Relaxed surfaces of MgGa2SiN4 (I-42m)

Miller indices refer to the conventional cell with roughly a = 4.6 Å, c = 8.6 Å. A slab's termination, or an adsorbate's site, needn't be the most stable one. Unless it was free, the lattice is the bulk crystal's, which may come from another functional.

A (102) slab (10 Ga, 5 Mg, 20 N and 5 Si atoms), relaxed in RPBE:
40
Lattice="4.6161 0 0 0 12.6485 0 0 0 20.8771" pbc="T T F"
N 3.545 6.256 7.111
Mg 2.424 4.598 7.214
N 3.202 9.485 7.204
N 3.545 2.93 7.354
N 3.293 12.363 7.376
Ga 2.488 1.418 7.535
Ga 2.518 7.745 7.471
Si 2.473 10.903 7.654
N 0.987 1.483 8.771
Si 4.568 2.956 8.756
N 0.991 4.397 8.784
Ga 4.555 6.103 8.762
Mg 4.606 9.248 8.815
N 1.218 10.931 8.831
Ga 4.609 12.448 8.894
N 1.232 7.612 8.98
N 3.586 2.921 10.277
Ga 2.289 4.455 10.288
Mg 2.285 1.27 10.439
N 3.297 6.143 10.396
Si 2.258 7.595 10.439
N 3.297 9.047 10.481
Ga 2.289 10.735 10.589
N 3.586 12.268 10.6
N 1.232 7.577 11.897
Ga 4.609 2.741 11.984
N 1.218 4.258 12.046
N 0.987 1.057 12.106
Mg 4.606 5.941 12.062
Ga 4.555 9.086 12.115
N 0.991 10.792 12.093
Si 4.568 12.233 12.121
Si 2.473 4.286 13.223
Ga 2.488 1.122 13.342
Ga 2.518 7.444 13.406
N 3.293 2.827 13.502
N 3.545 12.259 13.523
N 3.202 5.705 13.673
Mg 2.424 10.591 13.663
N 3.545 8.933 13.766

A (102) slab with H added as an adsorbate (20 Ga, 1 H, 10 Mg, 40 N and 10 Si atoms), relaxed in RPBE with the first 48 atoms held:
81
Lattice="9.2321 0 0 0 12.6485 0 0 0 20.8771" pbc="T T F"
N 3.545 6.256 5.861
N 8.161 6.256 5.861
Mg 2.424 4.598 5.964
Mg 7.04 4.598 5.964
N 3.202 9.485 5.954
N 7.818 9.485 5.954
N 3.545 2.93 6.104
N 8.161 2.93 6.104
N 3.293 12.363 6.126
N 7.909 12.363 6.126
Ga 2.518 7.745 6.221
Ga 7.134 7.745 6.221
Ga 2.488 1.418 6.285
Ga 7.104 1.418 6.285
Si 2.473 10.903 6.404
Si 7.089 10.903 6.404
N 0.987 1.483 7.521
N 5.603 1.483 7.521
Si 4.568 2.956 7.506
Si 9.184 2.956 7.506
N 0.991 4.397 7.534
N 5.607 4.397 7.534
Ga 4.555 6.103 7.512
Ga 9.171 6.103 7.512
Mg 4.606 9.248 7.565
Mg 9.222 9.248 7.565
N 1.218 10.931 7.581
N 5.834 10.931 7.581
Ga 4.609 12.448 7.644
Ga 9.225 12.448 7.644
N 1.232 7.612 7.73
N 5.848 7.612 7.73
N 3.586 2.921 9.027
N 8.202 2.921 9.027
Ga 2.289 4.455 9.038
Ga 6.905 4.455 9.038
N 3.297 6.143 9.146
N 7.914 6.143 9.146
Mg 2.285 1.27 9.189
Mg 6.901 1.27 9.189
Si 2.258 7.595 9.189
Si 6.874 7.595 9.189
N 3.297 9.047 9.231
N 7.914 9.047 9.231
Ga 2.289 10.735 9.339
Ga 6.905 10.735 9.339
N 3.586 12.268 9.35
N 8.202 12.268 9.35
N 1.219 7.589 10.634
Ga 4.607 2.744 10.735
Ga 9.225 2.747 10.736
N 5.845 7.574 10.657
N 1.227 4.262 10.807
N 5.831 4.263 10.803
Mg 4.589 5.941 10.82
Mg 9.209 5.93 10.797
Ga 4.588 9.08 10.783
N 0.979 10.785 10.831
N 0.991 1.059 10.854
N 5.597 1.05 10.867
Ga 9.151 9.082 10.851
N 5.602 10.783 10.859
Si 4.56 12.233 10.875
Si 9.184 12.243 10.863
Si 2.485 4.276 11.983
Si 7.09 4.283 11.977
Ga 2.48 1.121 12.112
Ga 7.1 1.124 12.107
Ga 7.132 7.437 12.2
N 3.299 2.817 12.274
N 7.91 2.825 12.259
Ga 2.299 7.35 12.25
N 3.529 12.236 12.279
N 8.176 12.266 12.276
N 3.209 5.705 12.446
N 7.83 5.702 12.427
Mg 2.324 10.636 12.411
Mg 7.075 10.597 12.407
N 3.439 8.907 12.453
N 8.183 8.925 12.536
H 4.052 8.77 13.265

A (102) slab with H added as an adsorbate (20 Ga, 1 H, 10 Mg, 40 N and 10 Si atoms, net moment 1 μB), relaxed in RPBE with the first 48 atoms held:
81
Lattice="9.2321 0 0 0 12.6485 0 0 0 20.8771" pbc="T T F"
N 3.545 6.256 5.861
N 8.161 6.256 5.861
Mg 2.424 4.598 5.964
Mg 7.04 4.598 5.964
N 3.202 9.485 5.954
N 7.818 9.485 5.954
N 3.545 2.93 6.104
N 8.161 2.93 6.104
N 3.293 12.363 6.126
N 7.909 12.363 6.126
Ga 2.518 7.745 6.221
Ga 7.134 7.745 6.221
Ga 2.488 1.418 6.285
Ga 7.104 1.418 6.285
Si 2.473 10.903 6.404
Si 7.089 10.903 6.404
N 0.987 1.483 7.521
N 5.603 1.483 7.521
Si 4.568 2.956 7.506
Si 9.184 2.956 7.506
N 0.991 4.397 7.534
N 5.607 4.397 7.534
Ga 4.555 6.103 7.512
Ga 9.171 6.103 7.512
Mg 4.606 9.248 7.565
Mg 9.222 9.248 7.565
N 1.218 10.931 7.581
N 5.834 10.931 7.581
Ga 4.609 12.448 7.644
Ga 9.225 12.448 7.644
N 1.232 7.612 7.73
N 5.848 7.612 7.73
N 3.586 2.921 9.027
N 8.202 2.921 9.027
Ga 2.289 4.455 9.038
Ga 6.905 4.455 9.038
N 3.297 6.143 9.146
N 7.914 6.143 9.146
Mg 2.285 1.27 9.189
Mg 6.901 1.27 9.189
Si 2.258 7.595 9.189
Si 6.874 7.595 9.189
N 3.297 9.047 9.231
N 7.914 9.047 9.231
Ga 2.289 10.735 9.339
Ga 6.905 10.735 9.339
N 3.586 12.268 9.35
N 8.202 12.268 9.35
N 1.219 7.568 10.644
N 5.84 7.572 10.646
Ga 0.014 2.764 10.731
Ga 4.582 2.753 10.747
N 5.602 1.059 10.848
N 1.254 4.281 10.778
N 5.828 4.263 10.795
Mg 4.598 5.921 10.756
Mg 9.213 5.916 10.804
N 0.992 10.79 10.845
N 5.607 10.789 10.844
N 0.997 1.061 10.862
Ga 4.563 9.088 10.858
Ga 9.157 9.099 10.86
Si 4.571 12.239 10.869
Si 9.19 12.243 10.872
Si 7.089 4.282 11.966
Ga 2.506 1.138 12.113
Ga 7.103 1.126 12.079
Ga 7.137 7.442 12.147
Ga 2.467 7.513 12.124
N 7.908 2.827 12.239
Si 2.218 4.167 12.248
N 3.322 2.835 12.262
N 3.552 12.258 12.273
N 8.163 12.264 12.272
N 3.147 5.708 12.414
N 7.805 5.705 12.432
Mg 2.428 10.606 12.412
Mg 7.043 10.6 12.411
N 3.554 8.932 12.533
N 8.159 8.933 12.515
H 3.664 5.704 13.3
